Relaxed surfaces of Ca3AlSb3 (Pnma)

Miller indices refer to the conventional cell with roughly a = 12.8 Å, b = 4.5 Å, c = 14.3 Å. A slab's termination, or an adsorbate's site, needn't be the most stable one. Unless it was free, the lattice is the bulk crystal's, which may come from another functional.

A (100) slab (4 Al, 12 Ca and 12 Sb atoms), relaxed in r2SCAN:
28
Lattice="4.5011 0 0 0 14.3166 0 0 0 28.0505" pbc="T T F"
Sb 3.376 8.886 7.548
Ca 1.125 11.081 7.783
Ca 1.125 7.242 8.974
Sb 3.376 12.759 9.304
Al 3.376 10.071 9.94
Sb 3.376 4.866 10.123
Ca 3.376 1.552 10.193
Sb 1.125 9.346 11.402
Al 1.125 4.279 11.595
Ca 1.125 12.695 11.554
Sb 1.125 1.577 12.249
Ca 3.376 7.196 12.686
Ca 3.376 3.209 13.688
Sb 1.125 5.459 14.043
Sb 3.376 12.617 14.008
Ca 1.125 10.367 14.362
Ca 1.125 0.038 15.364
Sb 3.376 8.736 15.802
Ca 3.376 5.537 16.497
Al 3.376 11.437 16.455
Sb 3.376 2.188 16.648
Ca 1.125 8.71 17.857
Sb 1.125 12.024 17.928
Al 1.125 2.912 18.111
Sb 1.125 5.601 18.746
Ca 3.376 0.084 19.077
Ca 3.376 3.923 20.267
Sb 1.125 1.728 20.502

A (001) slab (4 Al, 12 Ca and 12 Sb atoms), relaxed in r2SCAN:
28
Lattice="4.5011 0 0 0 12.9114 0 0 0 29.4479" pbc="T T F"
Ca 1.125 4.649 7.951
Sb 3.376 11.628 9.101
Sb 3.376 3.147 9.228
Ca 1.125 0.743 9.391
Sb 1.125 6.978 9.754
Al 3.376 5.668 10.534
Ca 1.125 9.989 10.521
Ca 1.125 3.571 11.675
Al 3.376 12.096 11.753
Sb 1.125 0.574 12.632
Sb 3.376 9.649 12.91
Ca 1.125 7.303 13.116
Sb 3.376 5.021 13.168
Ca 3.376 1.938 14.748
Ca 1.125 10.974 14.7
Ca 3.376 5.608 16.332
Sb 1.125 7.891 16.28
Sb 1.125 3.262 16.538
Sb 3.376 12.337 16.816
Al 1.125 0.815 17.695
Ca 3.376 9.34 17.773
Ca 3.376 2.923 18.927
Al 1.125 7.244 18.914
Sb 3.376 5.933 19.694
Ca 3.376 12.168 20.057
Sb 1.125 9.764 20.22
Sb 1.125 1.283 20.347
Ca 3.376 8.262 21.497

A (101) slab (8 Al, 24 Ca and 24 Sb atoms), relaxed in r2SCAN:
56
Lattice="4.5011 0 0 0 19.2787 0 0 0 34.3369" pbc="T T F"
Ca 1.125 6.164 7.492
Sb 3.376 8.391 7.619
Ca 3.376 18.282 8.495
Sb 3.376 4.318 8.747
Ca 1.125 9.668 9.288
Sb 1.125 0.602 9.593
Al 3.376 6.794 9.789
Sb 3.376 16.037 10.552
Ca 1.125 4.042 10.84
Sb 3.376 11.489 11.014
Ca 1.125 13.693 11.105
Al 1.125 17.584 11.116
Sb 1.125 7.217 11.41
Ca 3.376 0.623 11.853
Ca 1.125 9.986 12.877
Sb 3.376 3.35 13.412
Ca 3.376 6.643 13.738
Al 3.376 12.234 13.655
Sb 1.125 18.44 13.657
Ca 3.376 16.227 13.912
Sb 1.125 13.718 14.252
Al 1.125 3.724 14.932
Sb 3.376 9.887 15.02
Ca 3.376 0.667 15.533
Sb 1.125 6.234 15.956
Ca 1.125 11.344 16.719
Sb 1.125 2.143 17.178
Ca 3.376 4.305 17.186
Ca 1.125 14.974 17.151
Sb 3.376 17.136 17.159
Ca 3.376 7.934 17.618
Sb 3.376 13.045 18.381
Ca 1.125 18.612 18.804
Sb 1.125 9.392 19.317
Al 3.376 15.555 19.405
Sb 3.376 5.561 20.085
Ca 1.125 3.052 20.425
Ca 1.125 12.635 20.599
Sb 3.376 0.838 20.68
Al 1.125 7.045 20.682
Sb 1.125 15.928 20.925
Ca 3.376 9.293 21.46
Ca 1.125 18.656 22.484
Sb 3.376 12.062 22.927
Al 3.376 1.695 23.221
Ca 3.376 5.586 23.232
Sb 1.125 7.79 23.323
Ca 3.376 15.236 23.497
Sb 1.125 3.242 23.785
Al 1.125 12.485 24.548
Sb 3.376 18.677 24.744
Ca 3.376 9.61 25.049
Sb 1.125 14.961 25.59
Ca 1.125 0.997 25.842
Sb 1.125 10.888 26.718
Ca 3.376 13.115 26.845

A (102) slab (8 Al, 24 Ca and 24 Sb atoms), relaxed in r2SCAN:
56
Lattice="4.5011 0 0 0 29.5259 0 0 0 31.7839" pbc="T T F"
Ca 3.376 25.521 7.969
Sb 1.125 27.413 8.38
Sb 3.376 16.123 10.378
Ca 3.376 28.382 10.458
Al 1.125 25.878 10.645
Sb 3.376 24.249 10.709
Ca 3.376 4.855 10.834
Ca 1.125 13.98 11.014
Sb 3.376 1.914 11.259
Ca 1.125 17.845 11.56
Ca 1.125 22.228 11.965
Al 1.125 2.705 12.586
Sb 3.376 20.148 12.587
Sb 1.125 5.558 12.684
Sb 1.125 27.626 12.696
Sb 3.376 12.625 12.771
Al 3.376 15.312 12.965
Ca 3.376 25.58 13.698
Ca 3.376 7.663 14.026
Ca 3.376 0.037 14.062
Sb 1.125 16.226 14.353
Ca 3.376 4.02 14.602
Al 3.376 21.714 14.826
Sb 1.125 9.533 14.875
Ca 1.125 13.05 14.907
Ca 1.125 19.279 14.86
Sb 1.125 23.389 14.887
Sb 1.125 2.004 15.215
Sb 3.376 27.522 16.569
Sb 3.376 6.137 16.897
Ca 3.376 10.247 16.924
Ca 3.376 16.476 16.877
Sb 3.376 19.993 16.909
Al 1.125 7.812 16.958
Ca 1.125 25.506 17.182
Sb 3.376 13.3 17.431
Ca 1.125 29.489 17.721
Ca 1.125 21.863 17.758
Ca 1.125 3.946 18.086
Al 1.125 14.214 18.819
Sb 1.125 16.901 19.012
Sb 3.376 1.9 19.088
Sb 3.376 23.968 19.1
Sb 1.125 9.378 19.197
Al 3.376 26.821 19.198
Ca 3.376 7.298 19.819
Ca 3.376 11.681 20.224
Sb 1.125 27.612 20.525
Ca 3.376 15.546 20.77
Ca 1.125 24.671 20.95
Al 3.376 3.648 21.139
Sb 1.125 5.276 21.075
Ca 1.125 1.144 21.326
Sb 1.125 13.403 21.406
Sb 3.376 2.113 23.404
Ca 1.125 4.005 23.815
